Relaxed structures from a DFT study of the reaction Br* + H* → HBr(g) (recombinative desorption) at the two atoms of one dimer (Ge-Br and Ge-H) on otherwise H-covered Si(001)-2×1

They can include metastable forms and reference structures, such as a clean host or a free molecule. Learned potentials proposed many of the starting structures, and made any amorphous part.

A slab (BrGe2H47Si110), relaxed in r2SCAN+rVV10 with the first 64 atoms held:
160
Lattice="15.3748 0 0 0 15.3748 0 0 0 25" pbc="T T F"
H 1.922 0.789 6
H 5.766 0.789 6
H 9.609 0.789 6
H 13.453 0.789 6
H 1.922 3.055 6
H 5.766 3.055 6
H 9.609 3.055 6
H 13.453 3.055 6
H 1.922 4.633 6
H 5.766 4.633 6
H 9.609 4.633 6
H 13.453 4.633 6
H 1.922 6.899 6
H 5.766 6.899 6
H 9.609 6.899 6
H 13.453 6.899 6
H 1.922 8.476 6
H 5.766 8.476 6
H 9.609 8.476 6
H 13.453 8.476 6
H 1.922 10.742 6
H 5.766 10.742 6
H 9.609 10.742 6
H 13.453 10.742 6
H 1.922 12.32 6
H 5.766 12.32 6
H 9.609 12.32 6
H 13.453 12.32 6
H 1.922 14.586 6
H 5.766 14.586 6
H 9.609 14.586 6
H 13.453 14.586 6
Si 1.922 1.922 6.968
Si 5.766 1.922 6.968
Si 9.609 1.922 6.968
Si 13.453 1.922 6.968
Si 1.922 5.766 6.968
Si 5.766 5.766 6.968
Si 9.609 5.766 6.968
Si 13.453 5.766 6.968
Si 1.922 9.609 6.968
Si 5.766 9.609 6.968
Si 9.609 9.609 6.968
Si 13.453 9.609 6.968
Si 1.922 13.453 6.968
Si 5.766 13.453 6.968
Si 9.609 13.453 6.968
Si 13.453 13.453 6.968
Si 0 1.922 8.327
Si 3.844 1.922 8.327
Si 7.687 1.922 8.327
Si 11.531 1.922 8.327
Si 0 5.766 8.327
Si 3.844 5.766 8.327
Si 7.687 5.766 8.327
Si 11.531 5.766 8.327
Si 0 9.609 8.327
Si 3.844 9.609 8.327
Si 7.687 9.609 8.327
Si 11.531 9.609 8.327
Si 0 13.453 8.327
Si 3.844 13.453 8.327
Si 7.687 13.453 8.327
Si 11.531 13.453 8.327
Si 3.876 0 9.684
Si 7.654 0 9.684
Si 11.565 0 9.684
Si 15.342 0 9.684
Si 3.874 3.842 9.681
Si 7.655 3.844 9.684
Si 11.565 3.843 9.684
Si 15.343 3.843 9.683
Si 3.876 7.687 9.685
Si 7.656 7.687 9.686
Si 11.564 7.687 9.687
Si 15.341 7.687 9.686
Si 3.874 11.532 9.681
Si 7.655 11.531 9.685
Si 11.565 11.531 9.684
Si 15.343 11.532 9.683
Si 1.922 0 10.959
Si 9.609 0 10.956
Si 1.922 3.844 10.959
Si 9.61 3.843 10.959
Si 1.922 7.687 10.96
Si 9.61 7.687 10.965
Si 1.922 11.531 10.959
Si 9.61 11.532 10.959
Si 5.765 0 11.126
Si 13.454 0 11.125
Si 5.761 3.838 11.12
Si 13.455 3.841 11.123
Si 5.766 7.687 11.127
Si 13.452 7.687 11.13
Si 5.761 11.536 11.12
Si 13.455 11.534 11.123
Si 1.922 1.922 12.274
Si 9.609 1.92 12.274
Si 1.923 5.765 12.276
Si 9.615 5.763 12.28
Si 1.923 9.609 12.276
Si 9.615 9.611 12.281
Si 1.922 13.453 12.275
Si 9.609 13.454 12.274
Si 5.764 1.921 12.528
Si 13.454 1.921 12.528
Si 5.752 5.758 12.52
Si 13.459 5.759 12.526
Si 5.752 9.617 12.52
Si 13.459 9.616 12.526
Si 5.764 13.454 12.528
Si 13.454 13.454 12.527
Si 7.781 5.714 13.749
Si 7.781 9.661 13.749
Si 0.11 1.922 13.768
Si 3.734 1.922 13.769
Si 7.796 1.917 13.766
Si 11.422 1.916 13.766
Si 11.434 5.736 13.769
Si 0.112 5.764 13.769
Si 3.732 5.765 13.773
Si 0.112 9.61 13.769
Si 3.732 9.609 13.773
Si 11.434 9.638 13.77
Si 0.11 13.453 13.769
Si 3.734 13.453 13.769
Si 7.796 13.459 13.766
Si 11.422 13.459 13.766
Si 0.718 0 14.988
Si 3.126 0 14.988
Si 8.405 0 14.987
Si 10.813 0 14.988
Si 0.718 3.843 14.989
Si 3.127 3.842 14.992
Si 8.405 3.825 14.999
Si 10.814 3.828 14.995
Si 0.72 7.687 14.988
Si 3.129 7.687 14.996
Ge 8.382 7.687 14.958
Ge 10.878 7.687 15.034
Si 0.719 11.532 14.989
Si 3.127 11.532 14.991
Si 10.813 11.547 14.995
Si 8.405 11.55 14.999
H 0.182 0 16.381
H 3.662 0.001 16.382
H 7.867 -0.001 16.38
H 11.35 0 16.38
H 0.18 3.843 16.382
H 3.663 3.842 16.384
H 7.859 3.835 16.387
H 11.354 3.829 16.387
H 0.18 7.687 16.379
H 3.661 7.688 16.389
H 0.181 11.531 16.382
H 3.664 11.533 16.384
H 7.858 11.54 16.387
H 11.353 11.546 16.387
H 11.379 7.687 16.483
Br 7.446 7.686 17.111

A slab (Ge2H46Si110), relaxed in r2SCAN+rVV10 with the first 64 atoms held:
158
Lattice="15.3748 0 0 0 15.3748 0 0 0 25" pbc="T T F"
H 1.922 0.789 6
H 5.766 0.789 6
H 9.609 0.789 6
H 13.453 0.789 6
H 1.922 3.055 6
H 5.766 3.055 6
H 9.609 3.055 6
H 13.453 3.055 6
H 1.922 4.633 6
H 5.766 4.633 6
H 9.609 4.633 6
H 13.453 4.633 6
H 1.922 6.899 6
H 5.766 6.899 6
H 9.609 6.899 6
H 13.453 6.899 6
H 1.922 8.476 6
H 5.766 8.476 6
H 9.609 8.476 6
H 13.453 8.476 6
H 1.922 10.742 6
H 5.766 10.742 6
H 9.609 10.742 6
H 13.453 10.742 6
H 1.922 12.32 6
H 5.766 12.32 6
H 9.609 12.32 6
H 13.453 12.32 6
H 1.922 14.586 6
H 5.766 14.586 6
H 9.609 14.586 6
H 13.453 14.586 6
Si 1.922 1.922 6.968
Si 5.766 1.922 6.968
Si 9.609 1.922 6.968
Si 13.453 1.922 6.968
Si 1.922 5.766 6.968
Si 5.766 5.766 6.968
Si 9.609 5.766 6.968
Si 13.453 5.766 6.968
Si 1.922 9.609 6.968
Si 5.766 9.609 6.968
Si 9.609 9.609 6.968
Si 13.453 9.609 6.968
Si 1.922 13.453 6.968
Si 5.766 13.453 6.968
Si 9.609 13.453 6.968
Si 13.453 13.453 6.968
Si 0 1.922 8.327
Si 3.844 1.922 8.327
Si 7.687 1.922 8.327
Si 11.531 1.922 8.327
Si 0 5.766 8.327
Si 3.844 5.766 8.327
Si 7.687 5.766 8.327
Si 11.531 5.766 8.327
Si 0 9.609 8.327
Si 3.844 9.609 8.327
Si 7.687 9.609 8.327
Si 11.531 9.609 8.327
Si 0 13.453 8.327
Si 3.844 13.453 8.327
Si 7.687 13.453 8.327
Si 11.531 13.453 8.327
Si 3.874 0 9.682
Si 7.652 0 9.683
Si 11.563 0 9.684
Si 15.34 0 9.685
Si 3.88 3.844 9.685
Si 7.654 3.845 9.686
Si 11.566 3.843 9.682
Si 15.346 3.843 9.682
Si 3.878 7.687 9.685
Si 7.649 7.687 9.686
Si 11.557 7.687 9.686
Si 15.343 7.687 9.684
Si 3.88 11.53 9.685
Si 7.654 11.53 9.686
Si 11.566 11.531 9.682
Si 15.346 11.532 9.682
Si 1.92 0 10.958
Si 9.607 0 10.954
Si 1.924 3.843 10.958
Si 9.614 3.841 10.956
Si 1.922 7.687 10.958
Si 9.604 7.687 10.964
Si 1.924 11.531 10.958
Si 9.614 11.534 10.956
Si 5.761 0 11.122
Si 13.451 0 11.127
Si 5.766 3.848 11.131
Si 13.456 3.837 11.12
Si 5.762 7.687 11.134
Si 13.448 7.687 11.121
Si 5.766 11.527 11.131
Si 13.456 11.537 11.12
Si 1.921 1.922 12.274
Si 9.604 1.919 12.271
Si 1.924 5.765 12.274
Si 9.568 5.764 12.283
Si 1.924 9.61 12.274
Si 9.568 9.611 12.283
Si 1.921 13.453 12.274
Si 9.604 13.455 12.271
Si 5.761 1.92 12.523
Si 13.451 1.921 12.53
Si 5.774 5.766 12.54
Si 13.465 5.762 12.516
Si 5.775 9.608 12.54
Si 13.465 9.612 12.516
Si 5.761 13.454 12.523
Si 13.451 13.453 12.53
Si 0.108 1.921 13.768
Si 3.733 1.922 13.767
Si 7.789 1.921 13.762
Si 11.415 1.915 13.765
Si 11.438 5.701 13.754
Si 0.112 5.764 13.769
Si 3.736 5.767 13.767
Si 7.787 5.815 13.812
Si 0.112 9.611 13.769
Si 3.736 9.608 13.767
Si 7.787 9.56 13.812
Si 11.437 9.673 13.754
Si 0.108 13.453 13.768
Si 3.733 13.453 13.767
Si 7.789 13.454 13.762
Si 11.415 13.459 13.765
Ge 10.473 7.687 14.647
Si 0.717 0 14.988
Si 3.125 0 14.987
Si 8.395 0 14.982
Si 10.803 0 14.988
Si 0.719 3.841 14.988
Si 3.127 3.845 14.987
Si 10.773 3.818 14.993
Si 8.366 3.851 14.978
Si 0.715 7.687 14.987
Si 3.124 7.687 14.988
Si 0.719 11.533 14.988
Si 3.127 11.53 14.987
Si 8.366 11.524 14.978
Si 10.773 11.556 14.993
Ge 8.111 7.687 15.384
H 0.181 0 16.381
H 3.659 0 16.381
H 7.86 0 16.376
H 11.341 0 16.381
H 0.18 3.843 16.381
H 3.66 3.843 16.381
H 7.854 3.824 16.38
H 11.328 3.842 16.378
H 0.175 7.687 16.379
H 3.654 7.688 16.383
H 0.181 11.531 16.381
H 3.66 11.533 16.381
H 11.328 11.533 16.378
H 7.854 11.551 16.38
